Relaxed structures: F-43m LiAlSi(100) on Pm-3m BaSnO3(100)

2 cells of LiAlSi(100) on 2 of BaSnO3(100), with [001] along [011]; the film is strained by −1.3% and −1.3% in the plane and +0.8% along its normal. The learned potential PET-MAD placed the film on the substrate, for up to three pairs of terminations. DFT then relaxed up to 6 Å on each side of the interface, with the rest of the substrate held and the rest of the film rigid, and the same atoms of each slab alone.

The interface (16 Al, 10 Ba, 16 Li, 30 O, 16 Si and 10 Sn atoms), relaxed in r2SCAN+rVV10:
98
Lattice="4.1233 4.1233 0 -4.1233 4.1233 0 0 0 56" pbc="T T F"
O 2.059 2.06 6.542
O 2.059 6.183 6.542
Ba -4.122 4.122 6.666
Ba 0.001 4.122 6.666
O 0 2.06 8.602
O -2.061 4.122 8.602
O 2.062 4.122 8.602
Sn -2.063 6.183 8.581
O 0 6.183 8.602
Sn 2.061 6.183 8.581
O -2.063 2.062 10.651
O 2.061 2.062 10.651
Ba -0.003 4.12 10.681
Ba 4.121 4.12 10.681
Sn -2.062 2.062 12.715
O 0 2.062 12.715
Sn 2.062 2.062 12.715
O -2.062 4.123 12.715
O 2.062 4.123 12.715
O 0 6.185 12.715
Ba 0 0 14.776
O -2.062 2.062 14.776
O 2.062 2.062 14.776
Ba 0 4.123 14.776
Sn -2.062 2.062 16.838
O 0 2.062 16.838
Sn 2.062 2.062 16.838
O -2.062 4.123 16.838
O 2.062 4.123 16.838
O 0 6.185 16.838
Ba 0 0 18.9
O -2.062 2.062 18.9
O 2.062 2.062 18.9
Ba 0 4.123 18.9
O 0 2.031 20.902
Sn -2.052 2.063 20.966
Sn 2.053 2.063 20.966
O -2.024 4.125 20.96
O 2.025 4.125 20.96
O 0.001 6.21 21.008
Ba 0.001 8.239 22.939
O -1.935 2.081 23.047
O 1.936 2.081 23.047
Ba 0.001 4.112 22.986
O 0.001 6.038 24.833
O -2.462 4.165 25.09
O 2.464 4.165 25.091
Sn -1.986 6.167 25.125
Sn 1.988 6.167 25.125
O 0.001 2.525 25.272
Li 0.001 7.93 26.09
Al 0.002 2.853 26.999
Si -2.141 2.264 27.856
Si 2.145 2.264 27.856
Al -2.095 4.33 29.295
Al 2.099 4.33 29.294
Li 0.002 6.413 29.34
Li 0.002 2.196 29.443
Si 0.002 4.315 30.796
Si 0.002 0.181 30.852
Al 0.002 2.249 32.306
Li -2.06 4.311 32.306
Li 2.064 4.311 32.306
Al 0.002 6.372 32.306
Si -2.06 2.249 33.795
Si 2.064 2.249 33.795
Li 0.002 2.249 35.284
Al -2.06 4.311 35.284
Al 2.064 4.311 35.284
Li 0.002 6.372 35.284
Si 0.002 0.188 36.772
Si 0.002 4.311 36.772
Al 0.002 2.249 38.261
Li -2.06 4.311 38.261
Li 2.064 4.311 38.261
Al 0.002 6.372 38.261
Si -2.06 2.249 39.749
Si 2.064 2.249 39.749
Li 0.002 2.249 41.238
Al -2.06 4.311 41.238
Al 2.064 4.311 41.238
Li 0.002 6.372 41.238
Si 0.002 0.188 42.727
Si 0.002 4.311 42.727
Al 0.002 2.249 44.215
Li -2.06 4.311 44.215
Li 2.064 4.311 44.215
Al 0.002 6.372 44.215
Si -2.028 2.251 45.654
Si 2.036 2.253 45.692
Li 0.102 6.383 47.072
Al -2.052 4.278 47.211
Al 2.073 4.349 47.216
Li 0.017 2.254 47.304
Si -0.02 0.186 48.8
Si -0.022 4.328 48.792
Al -1.428 6.374 49.13
Li -1.959 2.27 49.461

The strained slab of F-43m LiAlSi(100) alone (16 Al, 16 Li and 16 Si atoms), relaxed in r2SCAN+rVV10:
48
Lattice="4.1233 4.1233 0 -4.1233 4.1233 0 0 0 35.84" pbc="T T F"
Li 0.002 0.163 6.694
Al 0.002 3.566 6.945
Si -2.072 2.282 7.321
Si 2.076 2.282 7.321
Al -2.07 4.322 8.911
Al 2.074 4.322 8.911
Li 0.002 6.396 8.876
Li 0.002 2.2 9.136
Si 0.002 0.179 10.482
Si 0.002 4.368 10.467
Al 0.002 2.275 11.961
Li -2.06 4.337 11.961
Li 2.063 4.337 11.961
Al 0.002 6.398 11.961
Si -2.06 2.275 13.449
Si 2.063 2.275 13.449
Li 0.002 2.275 14.938
Al -2.06 4.337 14.938
Al 2.063 4.337 14.938
Li 0.002 6.398 14.938
Si 0.002 0.213 16.426
Si 0.002 4.337 16.426
Al 0.002 2.275 17.915
Li -2.06 4.337 17.915
Li 2.063 4.337 17.915
Al 0.002 6.398 17.915
Si -2.06 2.275 19.404
Si 2.063 2.275 19.404
Li 0.002 2.275 20.892
Al -2.06 4.337 20.892
Al 2.063 4.337 20.892
Li 0.002 6.398 20.892
Si 0.002 0.213 22.381
Si 0.002 4.337 22.381
Al 0.002 2.275 23.869
Li -2.06 4.337 23.869
Li 2.063 4.337 23.869
Al 0.002 6.398 23.869
Si -2.028 2.277 25.308
Si 2.035 2.279 25.346
Li 0.102 6.409 26.726
Al -2.052 4.304 26.866
Al 2.073 4.374 26.87
Li 0.017 2.28 26.958
Si -0.022 4.354 28.446
Si -0.02 0.212 28.454
Al -1.428 6.4 28.784
Li -1.959 2.296 29.115

The interface (16 Al, 10 Ba, 16 Li, 30 O, 16 Si and 10 Sn atoms), relaxed in r2SCAN+rVV10:
98
Lattice="4.1233 4.1233 0 -4.1233 4.1233 0 0 0 57.6" pbc="T T F"
O 2.059 2.06 6.942
O 2.059 6.183 6.942
Ba -4.122 4.122 7.066
Ba 0.001 4.122 7.066
O 0 2.06 9.003
O -2.061 4.122 9.003
O 2.062 4.122 9.003
Sn -2.063 6.183 8.981
O 0 6.183 9.003
Sn 2.061 6.183 8.981
O -2.063 2.062 11.052
O 2.061 2.062 11.052
Ba -0.003 4.12 11.081
Ba 4.121 4.12 11.081
Sn -2.062 2.062 13.115
O 0 2.062 13.115
Sn 2.062 2.062 13.115
O -2.062 4.123 13.115
O 2.062 4.123 13.115
O 0 6.185 13.115
Ba 0 0 15.177
O -2.062 2.062 15.177
O 2.062 2.062 15.177
Ba 0 4.123 15.177
Sn -2.062 2.062 17.238
O 0 2.062 17.238
Sn 2.062 2.062 17.238
O -2.062 4.123 17.238
O 2.062 4.123 17.238
O 0 6.185 17.238
Ba 0 0 19.3
O -2.062 2.062 19.3
O 2.062 2.062 19.3
Ba 0 4.123 19.3
O -0.009 2.07 21.314
O 2.037 4.115 21.311
Sn 2.019 2.08 21.375
O -2.107 4.14 21.381
O -0.036 6.176 21.396
Sn 2.065 6.174 21.37
Ba 0.012 8.172 23.25
Ba -0.077 4.222 23.396
O 2.115 6.123 23.393
O 1.937 2.166 23.526
O -2.487 4.191 25.376
O 1.437 4.283 25.563
O -0.215 6.441 25.622
Sn -1.393 1.754 25.713
Sn 1.802 2.25 25.714
Si 0.684 7.551 26.489
Li 0.096 4.867 26.756
O 3.699 4.431 27.117
Al -2.36 5.632 28.483
Al -2.273 2.957 28.642
Li 2.753 4.278 28.659
Si -0.198 2.278 29.788
Si -0.24 6.3 29.764
Li 1.842 2.265 31.313
Al -0.226 4.298 31.292
Al 3.882 4.285 31.271
Li 1.829 6.326 31.328
Si -2.302 4.298 32.784
Si 1.821 4.298 32.784
Al 1.821 2.237 34.272
Li -0.241 4.298 34.272
Li 3.883 4.298 34.272
Al 1.821 6.36 34.272
Si -0.241 2.237 35.761
Si -0.241 6.36 35.761
Li 1.821 2.237 37.25
Al -0.241 4.298 37.25
Al 3.883 4.298 37.25
Li 1.821 6.36 37.25
Si -2.302 4.298 38.738
Si 1.821 4.298 38.738
Al 1.821 2.237 40.227
Li -0.241 4.298 40.227
Li 3.883 4.298 40.227
Al 1.821 6.36 40.227
Si -0.241 2.237 41.715
Si -0.241 6.36 41.715
Li 1.821 2.237 43.204
Al -0.241 4.298 43.204
Al 3.883 4.298 43.204
Li 1.821 6.36 43.204
Si -2.302 4.298 44.693
Si 1.821 4.298 44.693
Al 1.823 2.233 46.204
Li -0.263 4.3 46.153
Li 3.909 4.3 46.153
Al 1.824 6.359 46.21
Si -0.238 2.241 47.665
Si -0.242 6.364 47.663
Al 0.33 4.304 48.966
Al 3.298 4.306 48.959
Li 1.821 1.964 49.531
Li -2.304 2.522 49.525
Si 1.82 4.309 50.808

The strained slab of F-43m LiAlSi(100) alone (16 Al, 16 Li and 16 Si atoms), relaxed in r2SCAN+rVV10:
48
Lattice="4.1233 4.1233 0 -4.1233 4.1233 0 0 0 38.4" pbc="T T F"
Si -2.61 4.451 7.143
Li -0.282 4.45 8.299
Li 3.32 4.45 8.319
Al 1.523 1.778 9.007
Al -2.601 3 9.007
Si -0.538 2.392 10.255
Si -0.538 6.511 10.255
Al -0.543 4.451 11.741
Al 3.592 4.451 11.739
Li 1.524 2.41 11.794
Li 1.524 6.492 11.794
Si -2.599 4.451 13.246
Si 1.525 4.451 13.246
Al 1.524 2.389 14.735
Li -0.537 4.451 14.735
Li 3.586 4.451 14.735
Al 1.524 6.513 14.735
Si -0.537 2.389 16.223
Si -0.537 6.513 16.223
Li 1.524 2.389 17.712
Al -0.537 4.451 17.712
Al 3.586 4.451 17.712
Li 1.524 6.513 17.712
Si -2.599 4.451 19.201
Si 1.525 4.451 19.201
Al 1.524 2.389 20.689
Li -0.537 4.451 20.689
Li 3.586 4.451 20.689
Al 1.524 6.513 20.689
Si -0.537 2.389 22.178
Si -0.537 6.513 22.178
Li 1.524 2.389 23.666
Al -0.537 4.451 23.666
Al 3.586 4.451 23.666
Li 1.524 6.513 23.666
Si -2.599 4.451 25.155
Si 1.525 4.451 25.155
Li -0.56 4.452 26.616
Li 3.612 4.453 26.615
Al 1.526 2.386 26.667
Al 1.528 6.511 26.672
Si -0.534 2.394 28.127
Si -0.538 6.517 28.126
Al 0.034 4.457 29.428
Al 3.002 4.458 29.422
Li 1.524 2.117 29.994
Li -2.6 2.674 29.988
Si 1.523 4.462 31.271

The interface (16 Al, 10 Ba, 16 Li, 30 O, 16 Si and 10 Sn atoms), relaxed in r2SCAN+rVV10:
98
Lattice="4.1233 4.1233 0 -4.1233 4.1233 0 0 0 57.6" pbc="T T F"
O -0.001 2.059 7.211
Sn 2.06 2.06 7.229
O -2.059 4.122 7.211
O 2.064 4.122 7.211
O -0.001 6.182 7.211
Sn 2.06 6.184 7.229
Ba -0.002 4.12 9.202
Ba -0.002 8.243 9.202
O -2.062 6.184 9.255
O 2.062 6.184 9.255
O 0.001 2.061 11.312
O -2.059 4.122 11.312
O 2.064 4.122 11.312
Sn -2.061 6.183 11.317
O 0.001 6.184 11.312
Sn 2.062 6.183 11.317
Ba 0 0 13.372
O -2.062 2.062 13.372
O 2.062 2.062 13.372
Ba 0 4.123 13.372
Sn -2.062 2.062 15.434
O 0 2.062 15.434
Sn 2.062 2.062 15.434
O -2.062 4.123 15.434
O 2.062 4.123 15.434
O 0 6.185 15.434
Ba 0 0 17.495
O -2.062 2.062 17.495
O 2.062 2.062 17.495
Ba 0 4.123 17.495
Sn -2.062 2.062 19.557
O 0 2.062 19.557
Sn 2.062 2.062 19.557
O -2.062 4.123 19.557
O 2.062 4.123 19.557
O 0 6.185 19.557
Ba 0 0 21.576
Ba 0 4.123 21.576
O 2.062 6.182 21.628
O 2.062 2.063 21.655
Sn -2.061 2.063 23.672
O -0.019 2.065 23.724
Sn -2.061 6.183 23.701
O 0.02 6.19 23.724
O -2.06 4.102 23.752
O 2.061 4.144 23.76
Ba -0.005 0.006 25.685
Ba 0.007 4.129 25.685
O -2.061 6.17 25.708
O 2.062 6.18 25.881
Li -2.061 6.171 27.462
Al -2.061 2.104 27.66
Si 0.006 2.193 28.794
Si -0.004 6.317 28.794
Al 0.004 0.132 30.246
Al -0.001 4.255 30.244
Li 2.063 2.192 30.255
Li -2.06 2.194 30.364
Si 2.063 4.231 31.777
Si -2.06 4.273 31.779
Li 0.001 0.129 33.254
Al -2.06 2.19 33.254
Al 2.063 2.19 33.254
Li 0.001 4.252 33.254
Si 0.001 2.19 34.743
Si 0.001 6.314 34.743
Al 0.001 0.129 36.231
Li -2.06 2.19 36.231
Li 2.063 2.19 36.231
Al 0.001 4.252 36.231
Si -2.06 4.252 37.72
Si 2.063 4.252 37.72
Li 0.001 0.129 39.209
Al -2.06 2.19 39.209
Al 2.063 2.19 39.209
Li 0.001 4.252 39.209
Si 0.001 2.19 40.697
Si 0.001 6.314 40.697
Al 0.001 0.129 42.186
Li -2.06 2.19 42.186
Li 2.063 2.19 42.186
Al 0.001 4.252 42.186
Si -2.06 4.252 43.674
Si 2.063 4.252 43.674
Li 0.001 0.129 45.163
Al -2.06 2.19 45.163
Al 2.063 2.19 45.163
Li 0.001 4.252 45.163
Si -0.027 2.194 46.64
Si 0.033 6.316 46.602
Li 2.163 2.201 48.02
Al 0.009 0.096 48.159
Al 0.011 4.29 48.163
Li -2.046 2.196 48.252
Si -2.084 4.27 49.74
Si 2.041 4.251 49.748
Al 0.633 2.192 50.078
Li 0.102 6.335 50.408
